Relaxed structures: P21/c TaON(100) on Pbca HfO2(001)

2 cells of TaON(100) on 1 of HfO2(001), with [001] along [100]; the film is strained by −0.9% and −2.6% in the plane and +1.3% along its normal. The learned potential PET-MAD placed the film on the substrate, for up to three pairs of terminations. DFT then relaxed up to 6 Å on each side of the interface, with the rest of the substrate held and the rest of the film rigid, and the same atoms of each slab alone.

The interface (28 Hf, 32 N, 88 O and 32 Ta atoms), relaxed in r2SCAN+rVV10:
180
Lattice="5.037 0 0 0 9.9676 0 0 0 50.4" pbc="T T F"
O 2.62 4.955 6.533
O 4.933 9.943 6.535
O 0.306 2.807 6.797
O 2.214 7.791 6.796
Hf 3.788 3.776 7.559
Hf 3.769 8.76 7.562
Hf 0.967 1.214 7.735
Hf 1.555 6.196 7.734
O 2.897 2.089 8.143
O 4.663 7.073 8.142
O 0.092 4.8 8.859
O 2.43 9.782 8.861
O 2.598 4.78 9.038
O 4.961 9.766 9.039
O 0.425 2.192 9.497
O 2.095 7.175 9.496
Hf 3.688 1.139 10.011
Hf 3.872 6.123 10.009
Hf 1.298 3.841 10.394
Hf 1.223 8.825 10.394
O 3.108 2.874 10.889
O 4.449 7.86 10.889
O 2.475 0.21 11.439
O 0.046 5.194 11.439
O 4.986 0.265 11.609
O 2.572 5.249 11.609
O 0.662 2.902 12.19
O 1.856 7.885 12.19
Hf 3.807 3.836 12.652
Hf 3.749 8.819 12.652
Hf 1.288 1.148 13.017
Hf 1.23 6.132 13.017
O 3.181 2.082 13.479
O 4.375 7.066 13.479
O 2.506 4.749 14.077
O 0.012 9.733 14.077
O 5.025 4.749 14.199
O 2.531 9.733 14.199
O 0.662 2.082 14.796
O 1.856 7.066 14.796
Hf 3.807 1.148 15.258
Hf 3.749 6.132 15.258
Hf 1.288 3.836 15.624
Hf 1.23 8.819 15.624
O 3.181 2.902 16.086
O 4.375 7.885 16.086
O 2.506 0.234 16.684
O 0.012 5.218 16.684
O 5.025 0.234 16.806
O 2.531 5.218 16.806
O 0.662 2.902 17.403
O 1.856 7.885 17.403
Hf 3.807 3.836 17.865
Hf 3.749 8.819 17.865
Hf 1.288 1.148 18.231
Hf 1.23 6.132 18.231
O 3.181 2.082 18.693
O 4.375 7.066 18.693
O 2.464 4.704 19.331
O 0.054 9.689 19.33
O 4.953 4.807 19.447
O 2.601 9.79 19.445
O 0.574 2.126 19.857
O 1.946 7.11 19.856
Hf 3.908 1.21 20.548
Hf 3.646 6.193 20.549
Hf 1.119 3.859 20.825
Hf 1.398 8.842 20.824
O 2.612 2.567 21.515
O 4.942 7.546 21.515
O 0.142 0.098 21.993
O 2.679 0.081 22.005
O 2.375 5.083 21.997
O 4.876 5.064 22.009
O 0.004 2.59 22.155
O 2.51 7.574 22.156
Hf 1.452 1.43 23.105
Hf 3.596 3.726 23.123
Hf 1.064 6.411 23.111
Hf 3.957 8.706 23.118
O 3.414 1.801 24.015
O 1.616 3.365 23.994
O 4.127 6.774 24.016
O 0.888 8.339 23.992
O 0.646 0.731 24.794
O 4.383 4.425 24.827
O 1.852 5.714 24.812
O 3.152 9.409 24.808
Ta 3.799 1.152 25.83
Ta 1.227 4.004 25.833
Ta 3.747 6.141 25.836
Ta 1.282 8.992 25.827
N 2.496 2.576 26.551
N 5.019 2.564 26.642
N 2.498 7.575 26.641
N 5.016 7.565 26.552
N 0.061 0.062 27.137
N 2.576 0.11 27.142
N 2.494 4.998 27.141
N 5.016 5.142 27.146
Ta 1.269 1.533 27.9
Ta 3.769 3.619 27.902
Ta 1.25 6.523 27.905
Ta 3.787 8.608 27.898
O 2.965 2.165 29.018
O 0.454 3.006 29.027
O 2.974 7.136 29.027
O 0.446 7.978 29.017
O 1.23 0.502 29.664
O 3.739 4.649 29.668
O 1.222 5.495 29.67
O 3.748 9.642 29.662
Ta 2.945 1.103 30.789
Ta 0.42 4.053 30.788
Ta 2.945 6.087 30.789
Ta 0.42 9.037 30.788
N 1.633 2.611 31.541
N 4.15 2.557 31.539
N 4.15 7.541 31.539
N 1.633 7.594 31.541
N 1.743 0.063 32.095
N 4.263 0.112 32.096
N 1.743 5.046 32.095
N 4.263 5.096 32.096
Ta 0.432 1.563 32.849
Ta 2.956 3.599 32.847
Ta 0.432 6.547 32.849
Ta 2.956 8.583 32.847
O 2.119 2.193 33.982
O 4.641 2.979 33.977
O 2.119 7.177 33.982
O 4.641 7.963 33.977
O 0.45 0.482 34.607
O 2.97 4.675 34.61
O 0.45 5.466 34.607
O 2.97 9.658 34.61
Ta 2.144 1.103 35.741
Ta 4.656 4.053 35.74
Ta 2.144 6.087 35.741
Ta 4.656 9.037 35.74
N 0.832 2.611 36.492
N 3.348 2.557 36.491
N 3.348 7.541 36.491
N 0.832 7.594 36.492
N 0.942 0.063 37.046
N 3.462 0.112 37.048
N 0.942 5.046 37.046
N 3.462 5.096 37.048
Ta 4.668 1.563 37.8
Ta 2.154 3.599 37.798
Ta 4.668 6.547 37.8
Ta 2.154 8.583 37.798
O 1.324 2.169 38.909
O 3.844 2.996 38.909
O 1.324 7.152 38.909
O 3.844 7.98 38.909
O 4.683 0.484 39.573
O 2.164 4.68 39.574
O 4.683 5.468 39.573
O 2.164 9.664 39.574
Ta 1.316 1.062 40.707
Ta 3.833 4.101 40.707
Ta 1.316 6.046 40.707
Ta 3.833 9.085 40.707
N 2.543 2.548 41.342
N 0.025 2.617 41.343
N 2.543 7.532 41.342
N 0.025 7.601 41.343
N 0.101 0.086 42.084
N 2.62 0.095 42.085
N 0.101 5.07 42.084
N 2.62 5.079 42.085
Ta 3.847 1.68 42.696
Ta 1.329 3.484 42.698
Ta 3.847 6.664 42.696
Ta 1.329 8.467 42.698
O 0.156 2.491 43.856
O 2.675 2.677 43.855
O 0.156 7.474 43.856
O 2.675 7.661 43.855

The strained slab of P21/c TaON(100) alone (32 N, 32 O and 32 Ta atoms), relaxed in r2SCAN+rVV10:
96
Lattice="5.037 0 0 0 9.9676 0 0 0 33.6" pbc="T T F"
O 2.317 0.29 7.261
O 4.835 4.855 7.261
O 2.317 5.273 7.261
O 4.835 9.839 7.261
Ta 3.786 0.979 8.4
Ta 1.267 4.166 8.4
Ta 3.786 5.963 8.4
Ta 1.267 9.15 8.4
N 4.998 2.54 9.015
N 2.479 2.606 9.015
N 4.998 7.524 9.015
N 2.479 7.59 9.015
N 0.033 0.105 9.756
N 2.552 0.057 9.756
N 2.552 5.041 9.756
N 0.033 5.088 9.756
Ta 1.252 1.589 10.393
Ta 3.771 3.556 10.391
Ta 1.252 6.573 10.393
Ta 3.771 8.539 10.391
O 2.946 2.172 11.518
O 0.427 2.975 11.518
O 2.946 7.156 11.518
O 0.427 7.959 11.518
O 1.229 0.503 12.177
O 3.746 4.645 12.176
O 1.229 5.487 12.177
O 3.746 9.629 12.176
Ta 2.939 1.098 13.293
Ta 0.414 4.047 13.292
Ta 2.939 6.082 13.293
Ta 0.414 9.031 13.292
N 1.627 2.605 14.044
N 4.144 2.552 14.043
N 4.144 7.535 14.043
N 1.627 7.589 14.044
N 1.737 0.057 14.598
N 4.257 0.107 14.6
N 1.737 5.041 14.598
N 4.257 5.09 14.6
Ta 0.426 1.558 15.352
Ta 2.95 3.594 15.35
Ta 0.426 6.542 15.352
Ta 2.95 8.577 15.35
O 2.113 2.188 16.486
O 4.635 2.974 16.481
O 2.113 7.172 16.486
O 4.635 7.957 16.481
O 0.444 0.477 17.11
O 2.963 4.669 17.114
O 0.444 5.46 17.11
O 2.963 9.653 17.114
Ta 2.138 1.098 18.244
Ta 4.65 4.047 18.244
Ta 2.138 6.082 18.244
Ta 4.65 9.031 18.244
N 0.826 2.605 18.996
N 3.342 2.552 18.994
N 3.342 7.535 18.994
N 0.826 7.589 18.996
N 0.936 0.057 19.55
N 0.936 5.041 19.55
N 3.456 0.107 19.552
N 3.456 5.09 19.552
Ta 4.661 1.558 20.304
Ta 2.148 3.594 20.302
Ta 4.661 6.542 20.304
Ta 2.148 8.577 20.302
O 1.318 2.163 21.413
O 3.838 2.991 21.413
O 1.318 7.147 21.413
O 3.838 7.975 21.413
O 4.677 0.479 22.076
O 2.158 4.675 22.078
O 4.677 5.463 22.076
O 2.158 9.659 22.078
Ta 1.31 1.057 23.211
Ta 3.827 4.096 23.211
Ta 1.31 6.04 23.211
Ta 3.827 9.079 23.211
N 2.537 2.543 23.845
N 0.019 2.612 23.846
N 2.537 7.527 23.845
N 0.019 7.596 23.846
N 0.095 0.081 24.588
N 2.614 0.09 24.589
N 0.095 5.065 24.588
N 2.614 5.074 24.589
Ta 3.841 1.675 25.199
Ta 1.323 3.478 25.201
Ta 3.841 6.658 25.199
Ta 1.323 8.462 25.201
O 0.15 2.485 26.36
O 2.669 2.672 26.359
O 0.15 7.469 26.36
O 2.669 7.655 26.359
